Relaxed structures: P-3m1 Nd2O3(01-11) on Pbam Ca2SnO4(010)

3 cells of Nd2O3(01-11) on 4 of Ca2SnO4(010), with [1-101] along [102]; the film is strained by −0.2% and −4.5% in the plane and +3.1% along its normal. The learned potential PET-MAD placed the film on the substrate, for up to three pairs of terminations. DFT then relaxed up to 6 Å on each side of the interface, with the rest of the substrate held and the rest of the film rigid, and the same atoms of each slab alone.

The interface (32 Ca, 42 Nd, 127 O and 16 Sn atoms), relaxed in r2SCAN+rVV10:
217
Lattice="6.5358 5.7479 0 -6.5358 5.7479 0 0 0 53.76" pbc="T T F"
Ca 0.001 2.175 7.142
O -4.902 6.454 7.139
O -1.634 6.454 7.139
O 1.634 6.454 7.139
O 4.902 6.454 7.139
Ca -3.267 7.923 7.142
Ca 0.001 7.923 7.142
Ca 3.268 7.923 7.142
O -1.634 3.589 8.119
O 1.634 3.589 8.119
O -1.634 9.336 8.119
O 1.634 9.336 8.119
Ca -3.267 5.294 8.267
Ca 0 5.294 8.267
Ca 3.268 5.294 8.267
Ca 0 11.042 8.267
O -0.001 1.556 9.588
O -3.269 7.304 9.588
O -0.001 7.304 9.588
O 3.267 7.304 9.588
Sn -1.634 2.86 10.024
Sn 1.634 2.86 10.024
Sn -1.634 8.608 10.024
Sn 1.634 8.608 10.024
O -3.268 4.165 10.498
O 0 4.165 10.498
O 3.268 4.165 10.498
O 0 9.913 10.498
Ca 0 0.403 11.78
Ca -3.268 6.151 11.78
Ca 0 6.151 11.78
Ca 3.268 6.151 11.78
O -1.634 2.088 11.892
O 1.634 2.088 11.892
O -1.634 7.836 11.892
O 1.634 7.836 11.892
O -4.902 4.962 12.991
O -1.634 4.962 12.991
O 1.634 4.962 12.991
O 4.902 4.962 12.991
Ca -3.268 3.277 13.103
Ca 0 3.277 13.103
Ca 3.268 3.277 13.103
Ca 0 9.024 13.103
O 0 1.305 14.386
O -3.268 7.053 14.386
O 0 7.053 14.386
O 3.268 7.053 14.386
Sn -4.902 5.748 14.862
Sn -1.634 5.748 14.862
Sn 1.634 5.748 14.862
Sn 4.902 5.748 14.862
O -3.268 4.443 15.337
O 0 4.443 15.337
O 3.268 4.443 15.337
O 0 10.191 15.337
Ca 0 2.471 16.62
Ca -3.268 8.219 16.62
Ca 0 8.219 16.62
Ca 3.268 8.219 16.62
O -4.902 6.534 16.732
O -1.634 6.534 16.732
O 1.634 6.534 16.732
O 4.902 6.534 16.732
O -1.634 3.66 17.831
O 1.634 3.66 17.831
O -1.634 9.408 17.831
O 1.634 9.408 17.831
Ca -3.268 5.345 17.943
Ca 0 5.345 17.943
Ca 3.268 5.345 17.943
Ca 0 11.093 17.943
O 0 1.569 19.227
O -3.268 7.317 19.227
O 0 7.317 19.227
O 3.268 7.317 19.227
Sn -1.634 2.874 19.702
Sn 1.634 2.874 19.702
Sn -1.634 8.622 19.702
Sn 1.634 8.622 19.702
O -3.265 4.185 20.139
O 3.269 4.17 20.148
O 0 9.925 20.13
O -0.002 4.18 20.175
Ca 0.003 0.394 21.402
Ca -3.265 6.128 21.362
Ca 0.022 6.159 21.434
Ca 3.257 6.168 21.404
O -1.664 2.113 21.57
O 1.674 2.076 21.554
O -1.618 7.818 21.605
O 1.601 7.881 21.596
O 4.909 4.973 22.529
O 1.654 5.008 22.576
O -4.864 5.058 22.625
Ca 0.068 3.286 22.717
O -1.631 4.923 22.711
Ca 3.273 3.304 22.788
Ca -3.323 3.263 22.878
Ca -0.005 9.026 22.935
O -0.076 1.365 23.862
O 3.168 7.006 24.049
Sn 4.891 5.896 24.339
O 0.009 6.765 24.333
O -3.249 7.205 24.25
Sn 1.732 5.532 24.548
Sn -1.797 5.804 24.468
Sn -4.978 5.984 24.462
O 0.033 10.41 24.825
O 0.963 3.668 24.891
O 3.532 4.477 24.888
O -3.475 4.624 24.984
O -1.264 5.045 26.269
O 5.054 6.652 26.292
O -1.348 8.598 26.336
O -5.04 6.615 26.505
Nd -0.24 2.826 26.641
O 1.671 5.666 26.605
Nd 3.085 3.026 26.711
Nd -0.337 10.444 27.118
Nd -0.201 6.933 27.158
Nd -3.351 4.874 27.392
O 1.531 8.772 27.583
Nd 3.248 6.883 27.689
O -2.09 3.079 28.104
O 4.026 4.72 28.284
O -2.554 6.881 28.284
O 0.673 3.009 28.862
O 0.414 6.759 29.349
O 0.391 10.782 29.304
Nd 1.594 4.827 30.068
Nd -4.923 6.899 30.055
Nd 1.465 8.797 30.059
O 3.25 6.881 30.168
Nd -1.568 3.043 30.334
O -3.321 4.862 30.304
Nd 4.922 4.938 30.482
Nd -1.631 6.83 30.457
O 3.207 3.002 30.598
O -0.502 1.188 31.156
O -0.488 4.867 31.161
O -0.542 8.775 31.188
O 2.037 4.917 32.301
O -4.499 6.833 32.301
O 2.037 8.749 32.301
Nd 3.143 2.936 33.04
Nd -3.392 4.852 33.04
Nd 3.143 6.768 33.04
O -1.705 3.024 33.246
O 4.831 4.94 33.246
O -1.705 6.856 33.246
Nd -0.021 1.193 33.448
Nd -0.021 5.025 33.448
Nd -0.021 8.857 33.448
O 1.083 3.045 34.19
O -5.453 4.961 34.19
O 1.083 6.877 34.19
O -2.956 4.917 35.297
O 3.58 6.833 35.297
O -2.956 8.749 35.297
Nd -1.849 2.936 36.036
Nd 4.687 4.852 36.036
Nd -1.849 6.768 36.036
O -0.162 1.108 36.243
O -0.162 4.94 36.243
O -0.162 8.772 36.243
Nd 1.522 3.109 36.444
Nd -5.014 5.025 36.444
Nd 1.522 6.941 36.444
O 2.626 4.961 37.187
O -3.91 6.877 37.187
O 2.626 8.793 37.187
O -1.412 3.001 38.294
O 5.123 4.917 38.294
O -1.412 6.833 38.294
Nd -0.306 1.02 39.033
Nd -0.306 4.852 39.033
Nd -0.306 8.684 39.033
O 1.381 3.024 39.239
O -5.155 4.94 39.239
O 1.381 6.856 39.239
Nd -3.471 3.109 39.441
Nd 3.065 5.025 39.441
Nd -3.471 6.941 39.441
O -2.366 4.961 40.183
O 4.169 6.877 40.183
O -2.367 8.793 40.183
O 0.237 1.118 41.33
O 0.237 4.95 41.33
O 0.237 8.782 41.33
Nd 1.358 3.036 42.1
Nd -5.178 4.952 42.1
Nd 1.358 6.868 42.1
O 3.047 4.964 42.436
O -3.488 6.88 42.436
O 3.048 8.796 42.436
Nd -1.781 4.962 42.56
Nd 4.755 6.878 42.56
Nd -1.781 8.794 42.56
O -0.651 3.044 43.321
O -0.651 6.876 43.321
O -0.651 10.708 43.321
O 1.844 3.046 44.376
O -4.692 4.962 44.376
O 1.844 6.878 44.376
Nd 2.956 4.961 45.121
Nd -3.58 6.877 45.121
Nd 2.956 8.793 45.121
O -1.921 4.964 45.295
O 4.615 6.88 45.295
O -1.921 8.796 45.295
Nd -0.127 3.045 45.656
Nd -0.127 6.877 45.656
Nd -0.127 10.709 45.656
O 1.047 1.129 46.336
O 1.047 4.961 46.336
O 1.047 8.793 46.336

The strained slab of P-3m1 Nd2O3(01-11) alone (42 Nd and 63 O atoms), relaxed in r2SCAN+rVV10:
105
Lattice="6.5358 5.7479 0 -6.5358 5.7479 0 0 0 33.6" pbc="T T F"
O -1.315 4.933 6.905
O 5.221 6.849 6.904
O -1.315 8.765 6.904
Nd -0.205 3.017 7.596
Nd -0.205 6.849 7.596
Nd -0.205 10.681 7.596
O 1.641 4.934 7.935
O -4.895 6.85 7.936
O 1.64 8.766 7.936
Nd 3.306 3.017 8.116
Nd -3.23 4.933 8.117
Nd 3.306 6.849 8.115
O -2.152 3.016 8.822
O 4.384 4.933 8.822
O -2.152 6.849 8.822
O 0.367 3.019 9.85
O 0.367 6.851 9.85
O 0.367 10.683 9.85
Nd 1.466 4.932 10.566
Nd -5.07 6.848 10.566
Nd 1.466 8.764 10.566
O 3.201 3.015 10.713
O -3.335 4.931 10.713
O 3.201 6.847 10.714
Nd -1.628 3.024 11.043
Nd 4.908 4.94 11.043
Nd -1.628 6.856 11.043
O -0.553 1.113 11.783
O -0.553 4.945 11.783
O -0.553 8.777 11.783
O 2.074 4.931 12.862
O -4.462 6.847 12.862
O 2.074 8.763 12.862
Nd 3.18 2.95 13.601
Nd -3.355 4.865 13.601
Nd 3.18 6.782 13.601
O -1.668 3.038 13.807
O 4.867 4.954 13.807
O -1.668 6.87 13.807
Nd 0.016 1.207 14.009
Nd 0.016 5.039 14.009
Nd 0.016 8.871 14.009
O 1.12 3.058 14.751
O -5.416 4.974 14.751
O 1.12 6.89 14.751
O -2.919 4.931 15.859
O 3.617 6.847 15.859
O -2.919 8.763 15.859
Nd -1.812 2.949 16.598
Nd 4.723 4.865 16.598
Nd -1.812 6.781 16.598
O -0.125 1.122 16.804
O -0.125 4.954 16.804
O -0.125 8.786 16.804
Nd 1.559 3.123 17.006
Nd -4.977 5.039 17.006
Nd 1.559 6.955 17.006
O 2.663 4.974 17.748
O -3.873 6.89 17.748
O 2.663 8.806 17.748
O -1.376 3.015 18.855
O 5.16 4.931 18.855
O -1.376 6.847 18.855
Nd -0.269 1.034 19.594
Nd -0.269 4.865 19.594
Nd -0.269 8.697 19.594
O 1.418 3.038 19.801
O -5.118 4.954 19.801
O 1.418 6.87 19.801
Nd -3.434 3.123 20.002
Nd 3.102 5.039 20.002
Nd -3.434 6.955 20.002
O -2.33 4.974 20.744
O 4.206 6.891 20.744
O -2.33 8.806 20.744
O 0.274 1.132 21.891
O 0.274 4.964 21.891
O 0.274 8.796 21.891
Nd 1.395 3.049 22.661
Nd -5.141 4.965 22.661
Nd 1.395 6.881 22.661
O -3.451 3.062 22.997
O 3.084 4.978 22.997
O -3.451 6.894 22.997
Nd -1.744 4.975 23.121
Nd 4.792 6.891 23.121
Nd -1.744 8.807 23.121
O -0.614 3.058 23.882
O -0.614 6.889 23.882
O -0.614 10.721 23.882
O 1.881 3.06 24.937
O -4.655 4.976 24.937
O 1.881 6.892 24.937
Nd 2.993 4.975 25.683
Nd -3.543 6.891 25.683
Nd 2.993 8.807 25.683
O -1.884 4.978 25.856
O 4.652 6.894 25.856
O -1.884 8.81 25.856
Nd -0.09 3.059 26.218
Nd -0.09 6.891 26.218
Nd -0.09 10.723 26.218
O 1.084 1.142 26.897
O 1.084 4.974 26.897
O 1.084 8.806 26.897

The interface (32 Ca, 42 Nd, 127 O and 16 Sn atoms), relaxed in r2SCAN+rVV10:
217
Lattice="6.5358 5.7479 0 -6.5358 5.7479 0 0 0 53.76" pbc="T T F"
O 0 1.084 6.86
O -3.268 6.832 6.86
O 0 6.832 6.86
O 3.268 6.832 6.86
Sn -4.903 5.712 7.472
Sn -1.635 5.712 7.472
Sn 1.633 5.712 7.472
Sn 4.901 5.712 7.472
O -3.268 4.421 7.839
O 0 4.421 7.839
O 3.268 4.421 7.839
O 0 10.169 7.839
Ca 0 2.467 9.042
Ca -3.268 8.215 9.042
Ca 0 8.215 9.042
Ca 3.268 8.215 9.042
O -4.904 6.543 9.296
O -1.636 6.543 9.296
O 1.632 6.543 9.296
O 4.9 6.543 9.296
O -1.636 3.655 10.308
O 1.632 3.655 10.308
O -1.636 9.403 10.308
O 1.632 9.403 10.308
Ca -3.269 5.342 10.494
Ca -0.001 5.342 10.494
Ca 3.267 5.342 10.494
Ca -0.001 11.09 10.494
O 0 1.569 11.74
O -3.268 7.317 11.74
O 0 7.317 11.74
O 3.268 7.317 11.74
Sn -1.634 2.874 12.182
Sn 1.634 2.874 12.182
Sn -1.634 8.622 12.182
Sn 1.634 8.622 12.182
O -3.268 4.179 12.657
O 0 4.179 12.657
O 3.268 4.179 12.657
O 0 9.927 12.657
Ca 0 0.403 13.941
Ca -3.268 6.151 13.941
Ca 0 6.151 13.941
Ca 3.268 6.151 13.941
O -1.634 2.088 14.052
O 1.634 2.088 14.052
O -1.634 7.836 14.052
O 1.634 7.836 14.052
O -4.902 4.962 15.152
O -1.634 4.962 15.152
O 1.634 4.962 15.152
O 4.902 4.962 15.152
Ca -3.268 3.277 15.263
Ca 0 3.277 15.263
Ca 3.268 3.277 15.263
Ca 0 9.024 15.263
O 0 1.305 16.547
O -3.268 7.053 16.547
O 0 7.053 16.547
O 3.268 7.053 16.547
Sn -4.902 5.748 17.022
Sn -1.634 5.748 17.022
Sn 1.634 5.748 17.022
Sn 4.902 5.748 17.022
O -3.268 4.443 17.497
O 0 4.443 17.497
O 3.268 4.443 17.497
O 0 10.191 17.497
Ca 0 2.471 18.781
Ca -3.268 8.219 18.781
Ca 0 8.219 18.781
Ca 3.268 8.219 18.781
O -4.902 6.534 18.892
O -1.634 6.534 18.892
O 1.634 6.534 18.892
O 4.902 6.534 18.892
O -1.64 3.678 19.968
O 1.645 3.667 19.974
O -1.628 9.403 20.004
O 1.629 9.408 19.98
Ca 3.274 5.34 20.09
Ca 0.005 5.354 20.109
Ca -0.002 11.082 20.068
Ca -3.275 5.368 20.152
O 0.018 1.587 21.332
O -0.014 7.313 21.401
O 3.24 7.33 21.367
O -3.237 7.353 21.384
Sn -1.632 2.897 21.815
Sn 1.66 2.867 21.832
Sn 1.604 8.614 21.841
Sn -1.624 8.605 21.88
O -3.296 4.191 22.329
O 0.027 4.178 22.308
O 3.277 4.207 22.333
O 0 9.936 22.316
Ca 0.041 0.431 23.472
O -1.642 2.076 23.639
Ca 3.226 6.204 23.561
O 1.684 2.103 23.716
Ca -0.004 6.104 23.754
O -1.589 7.926 23.831
O 1.562 7.864 23.751
Ca -3.195 6.246 24.05
Ca -3.318 3.412 24.594
Ca 3.268 3.595 24.731
Ca 0.026 3.283 24.763
O 4.931 5.297 24.806
O -1.571 4.815 24.903
Ca -0.039 9.379 24.902
O 1.556 4.987 25.01
O -4.965 5.151 25.003
O -2.988 6.562 26.438
O 3.528 8.232 26.606
O 0.064 2.454 26.911
O 3.579 4.1 26.873
Nd 4.613 6.182 27.053
Nd -5.025 6.191 27.231
Nd -1.863 4.566 27.258
O -0.029 9.643 27.259
Nd -1.848 8.079 27.677
Nd 1.57 4.287 27.772
O -0.104 6.298 27.836
Nd 1.684 8.156 27.976
O -3.895 4.54 28.487
O 2.755 6.172 28.474
O 2.418 2.256 28.719
O 5.469 6.207 29.344
O -1.164 4.2 29.507
O -1.242 8.162 29.831
Nd -0.026 2.315 30.372
Nd -0.126 6.148 30.373
O 1.645 8.154 30.418
Nd -0.072 10.114 30.416
O 1.599 4.34 30.616
Nd -3.196 4.306 30.731
Nd 3.361 6.211 30.678
O -4.95 6.162 30.894
Nd -3.27 8.122 30.895
O -2.12 2.357 31.49
O 4.403 4.379 31.528
O -2.135 6.168 31.531
O 0.432 2.373 32.634
O 0.432 6.204 32.634
O 0.432 10.036 32.634
Nd 1.538 4.223 33.373
Nd -4.998 6.139 33.373
Nd 1.538 8.055 33.373
O -3.311 4.312 33.579
O 3.225 6.228 33.579
O -3.311 8.144 33.579
Nd -1.627 2.481 33.781
Nd 4.909 4.396 33.781
Nd -1.627 6.312 33.781
O -0.522 0.5 34.523
O -0.522 4.332 34.523
O -0.522 8.164 34.523
O 1.975 4.288 35.631
O -4.561 6.204 35.631
O 1.975 8.12 35.631
Nd -3.455 4.223 36.37
Nd 3.081 6.139 36.37
Nd -3.455 8.055 36.37
O -1.767 2.396 36.576
O 4.769 4.312 36.576
O -1.767 6.228 36.576
Nd -0.083 0.565 36.778
Nd -0.083 4.396 36.778
Nd -0.083 8.228 36.778
O 1.021 2.416 37.52
O 1.021 6.248 37.52
O 1.021 10.08 37.52
O -3.018 4.288 38.628
O 3.518 6.205 38.628
O -3.018 8.12 38.628
Nd -1.911 2.307 39.366
Nd 4.625 4.223 39.366
Nd -1.911 6.139 39.366
O -0.224 0.48 39.573
O -0.224 4.312 39.573
O -0.224 8.144 39.573
Nd 1.46 2.481 39.775
Nd 1.46 6.312 39.775
Nd 1.46 10.145 39.775
O 2.564 4.332 40.517
O -3.972 6.248 40.517
O 2.564 8.164 40.517
O -1.368 2.406 41.663
O -1.368 6.237 41.663
O -1.368 10.069 41.663
Nd -0.247 0.491 42.433
Nd -0.247 4.323 42.433
Nd -0.247 8.155 42.433
O 1.442 2.42 42.769
O 1.442 6.252 42.769
O 1.442 10.084 42.769
Nd 3.15 4.333 42.893
Nd -3.386 6.249 42.893
Nd 3.15 8.165 42.893
O -2.256 4.331 43.655
O 4.28 6.247 43.655
O -2.256 8.163 43.655
O 0.239 0.502 44.709
O 0.239 4.334 44.709
O 0.239 8.166 44.709
Nd 1.351 2.417 45.455
Nd 1.351 6.249 45.455
Nd 1.351 10.081 45.455
O 3.01 4.336 45.629
O -3.526 6.251 45.629
O 3.01 8.168 45.629
Nd -1.733 4.333 45.99
Nd 4.803 6.249 45.99
Nd -1.732 8.165 45.99
O -0.559 2.416 46.669
O -0.559 6.248 46.669
O -0.559 10.08 46.669

The interface (32 Ca, 42 Nd, 127 O and 16 Sn atoms), relaxed in r2SCAN+rVV10:
217
Lattice="6.5358 5.7479 0 -6.5358 5.7479 0 0 0 53.76" pbc="T T F"
O -1.637 3.879 6.822
O 1.631 3.879 6.822
O -1.637 9.627 6.822
O 1.631 9.627 6.822
Ca -3.27 5.237 7.059
Ca -0.002 5.237 7.059
Ca 3.266 5.237 7.059
Ca -0.002 10.985 7.059
O 0 1.515 8.128
O -3.268 7.263 8.128
O 0 7.263 8.128
O 3.268 7.263 8.128
Sn -1.634 2.851 8.558
Sn 1.634 2.851 8.558
Sn -1.634 8.599 8.558
Sn 1.634 8.599 8.558
O -3.268 4.139 9.138
O -0.001 4.139 9.138
O 3.267 4.139 9.138
O -0.001 9.887 9.138
Ca 0.001 0.41 10.379
O -1.634 2.075 10.44
O 1.634 2.075 10.44
Ca -3.267 6.158 10.379
Ca 0.001 6.158 10.379
Ca 3.269 6.158 10.379
O -1.634 7.823 10.44
O 1.634 7.823 10.44
O -4.903 4.96 11.557
O -1.635 4.96 11.557
O 1.633 4.96 11.557
O 4.901 4.96 11.557
Ca -3.268 3.277 11.653
Ca 0 3.277 11.653
Ca 3.268 3.277 11.653
Ca 0 9.024 11.653
O 0 1.305 12.936
O -3.268 7.053 12.936
O 0 7.053 12.936
O 3.268 7.053 12.936
Sn -4.902 5.748 13.412
Sn -1.634 5.748 13.412
Sn 1.634 5.748 13.412
Sn 4.902 5.748 13.412
O -3.268 4.443 13.887
O 0 4.443 13.887
O 3.268 4.443 13.887
O 0 10.191 13.887
Ca 0 2.471 15.17
Ca -3.268 8.219 15.17
Ca 0 8.219 15.17
Ca 3.268 8.219 15.17
O -4.902 6.534 15.282
O -1.634 6.534 15.282
O 1.634 6.534 15.282
O 4.902 6.534 15.282
O -1.634 3.66 16.381
O 1.634 3.66 16.381
O -1.634 9.408 16.381
O 1.634 9.408 16.381
Ca -3.268 5.345 16.493
Ca 0 5.345 16.493
Ca 3.268 5.345 16.493
Ca 0 11.093 16.493
O 0 1.569 17.777
O -3.268 7.317 17.777
O 0 7.317 17.777
O 3.268 7.317 17.777
Sn -1.634 2.874 18.252
Sn 1.634 2.874 18.252
Sn -1.634 8.622 18.252
Sn 1.634 8.622 18.252
O -3.268 4.179 18.727
O 0 4.179 18.727
O 3.268 4.179 18.727
O 0 9.927 18.727
Ca 0.014 0.414 19.994
Ca -3.256 6.152 20.043
Ca 3.251 6.165 20.018
O -1.629 2.095 20.12
O 1.63 2.094 20.116
Ca -0.007 6.142 20.056
O -1.637 7.834 20.113
O 1.637 7.837 20.113
O 4.907 4.96 21.149
O -4.886 4.963 21.215
Ca -3.256 3.297 21.301
Ca -0.007 3.283 21.348
Ca 3.254 3.3 21.253
O -1.626 4.971 21.306
O 1.605 4.965 21.269
Ca 0.009 9.027 21.263
O 0.017 1.289 22.606
O -3.298 7.022 22.572
O 0.005 7.017 22.569
O 3.291 7.026 22.561
Sn 4.909 5.705 23.015
Sn -4.885 5.714 23.108
Sn -1.627 5.778 23.201
Sn 1.605 5.75 23.164
O 3.256 4.429 23.441
O 0.012 10.161 23.414
O -3.255 4.41 23.572
O -0.022 4.404 23.681
Ca 3.328 8.072 24.639
Ca -3.383 8.261 24.566
Ca 0.074 8.351 24.681
Ca -0.025 2.268 24.808
O 4.937 6.462 24.868
O 1.617 6.763 24.936
O -1.618 7 24.866
O -4.923 6.565 24.98
O 3.518 3.514 26.59
O -2.888 5.397 26.713
O 3.591 7.707 26.834
O 0.102 9.182 26.883
Nd 4.609 5.558 27.033
O 0.035 2.2 27.122
Nd -4.963 5.592 27.273
Nd -1.818 7.298 27.328
Nd -1.792 3.726 27.657
O -0.032 5.536 27.923
Nd 1.618 7.516 27.869
Nd 1.688 3.65 27.987
O 2.83 5.601 28.479
O -3.946 7.303 28.575
O -4.12 3.799 28.753
O 5.542 5.591 29.313
O -1.167 7.61 29.576
O -1.214 3.614 29.816
Nd -0.028 1.672 30.447
Nd -0.114 5.631 30.4
Nd 0.003 9.485 30.406
O 1.658 3.67 30.477
O 1.63 7.436 30.586
Nd 3.388 5.598 30.69
Nd -3.18 7.516 30.782
Nd -3.234 3.684 30.909
O -4.929 5.619 30.941
O -2.09 9.486 31.522
O -2.12 5.638 31.56
O 4.431 7.438 31.552
O 0.458 1.752 32.665
O 0.458 5.584 32.665
O 0.458 9.416 32.665
Nd 1.564 3.603 33.404
Nd -4.972 5.519 33.404
Nd 1.564 7.435 33.404
O -3.285 3.691 33.611
O 3.251 5.607 33.611
O -3.285 7.523 33.611
Nd -1.601 1.86 33.812
Nd -1.601 5.692 33.812
Nd -1.601 9.524 33.812
O -0.497 3.712 34.554
O 6.039 5.628 34.554
O -0.497 7.544 34.554
O 2.001 3.668 35.662
O -4.535 5.584 35.662
O 2.001 7.5 35.662
Nd -3.429 3.603 36.401
Nd 3.107 5.519 36.401
Nd -3.429 7.435 36.401
O -1.742 1.775 36.607
O -1.742 5.607 36.607
O -1.742 9.439 36.607
Nd -0.058 3.776 36.809
Nd -0.058 7.608 36.809
Nd -0.058 11.44 36.809
O 1.047 1.796 37.551
O 1.047 5.628 37.551
O 1.047 9.46 37.551
O -2.992 3.668 38.659
O 3.544 5.584 38.659
O -2.992 7.5 38.659
Nd -1.886 1.687 39.397
Nd -1.886 5.519 39.397
Nd -1.886 9.351 39.397
O -0.199 3.691 39.604
O 6.337 5.607 39.604
O -0.199 7.523 39.604
Nd 1.485 1.86 39.806
Nd 1.485 5.692 39.806
Nd 1.485 9.524 39.806
O 2.59 3.712 40.548
O -3.946 5.628 40.548
O 2.59 7.544 40.548
O -1.342 1.785 41.694
O -1.342 5.617 41.694
O -1.342 9.449 41.694
Nd -0.221 3.703 42.464
Nd 6.314 5.619 42.464
Nd -0.221 7.535 42.464
O 1.468 1.8 42.8
O 1.468 5.631 42.8
O 1.468 9.463 42.8
Nd 3.175 3.713 42.924
Nd -3.361 5.629 42.924
Nd 3.175 7.545 42.924
O -2.231 3.711 43.686
O 4.305 5.627 43.686
O -2.231 7.543 43.686
O 0.264 3.714 44.74
O -6.272 5.63 44.74
O 0.264 7.546 44.74
Nd 1.376 1.797 45.486
Nd 1.376 5.629 45.486
Nd 1.376 9.46 45.486
O 3.035 3.715 45.659
O -3.501 5.631 45.659
O 3.035 7.547 45.659
Nd -1.707 3.712 46.021
Nd 4.829 5.628 46.021
Nd -1.707 7.544 46.021
O -0.533 1.796 46.7
O -0.533 5.628 46.7
O -0.533 9.46 46.7
